Relaxed crystal structures

Ba3Zr4O11 (Cmmm), relaxed in r2SCAN:
{"group": "Cmmm", "cell": {"a": 4.204, "b": 30.185, "c": 4.16}, "sites": [["Ba", "2c", 0.5, 0, 0.5], ["Ba", "4j", 0, 0.3599, 0.5], ["Zr", "4i", 0, 0.0698, 0], ["Zr", "4i", 0, 0.2087, 0], ["O", "2a", 0, 0, 0], ["O", "4i", 0, 0.4293, 0], ["O", "4j", 0, 0.0688, 0.5], ["O", "4i", 0, 0.1398, 0], ["O", "4j", 0, 0.2003, 0.5], ["O", "4i", 0, 0.2815, 0]]}

BaZr2O5 (C2/m), relaxed in r2SCAN:
{"group": "C2/m", "cell": {"a": 18.379, "b": 4.127, "c": 9.875, "beta": 102.16}, "sites": [["Ba", "4i", 0.3506, 0, -0.0029], ["Ba", "2d", 0, 0.5, 0.5], ["Zr", "4i", 0.0376, 0, 0.2085], ["Zr", "4i", 0.2076, 0, 0.3708], ["Zr", "4i", 0.3421, 0.5, 0.3159], ["O", "4i", 0.038, 0.5, 0.2231], ["O", "4i", 0.1127, 0, 0.4384], ["O", "4i", 0.1501, 0, 0.1803], ["O", "4i", 0.1765, 0.5, 0.6631], ["O", "4i", 0.2377, 0.5, 0.3991], ["O", "4i", 0.2983, 0.5, 0.1196], ["O", "4i", 0.4497, 0.5, 0.3111], ["O", "2a", 0, 0, 0]]}

Ba4Zr5O14 (Cmmm), relaxed in r2SCAN:
{"group": "Cmmm", "cell": {"a": 4.205, "b": 38.594, "c": 4.169}, "sites": [["Ba", "4j", 0, 0.4454, 0.5], ["Ba", "4j", 0, 0.3359, 0.5], ["Zr", "2a", 0, 0, 0], ["Zr", "4i", 0, 0.1091, 0], ["Zr", "4i", 0, 0.2177, 0], ["O", "2b", 0.5, 0, 0], ["O", "2d", 0, 0, 0.5], ["O", "4i", 0, 0.0546, 0], ["O", "4i", 0, 0.3901, 0], ["O", "4j", 0, 0.1083, 0.5], ["O", "4i", 0, 0.1639, 0], ["O", "4j", 0, 0.2112, 0.5], ["O", "4i", 0, 0.2746, 0]]}

Ba2Sr2Zr5O14 (Cmmm), relaxed in r2SCAN:
{"group": "Cmmm", "cell": {"a": 4.162, "b": 38.436, "c": 4.152}, "sites": [["Ba", "4j", 0, 0.4448, 0.5], ["Sr", "4j", 0, 0.336, 0.5], ["Zr", "2a", 0, 0, 0], ["Zr", "4i", 0, 0.1102, 0], ["Zr", "4i", 0, 0.2172, 0], ["O", "2b", 0.5, 0, 0], ["O", "2d", 0, 0, 0.5], ["O", "4i", 0, 0.055, 0], ["O", "4i", 0, 0.3879, 0], ["O", "4j", 0, 0.1098, 0.5], ["O", "4i", 0, 0.164, 0], ["O", "4j", 0, 0.209, 0.5], ["O", "4i", 0, 0.2747, 0]]}
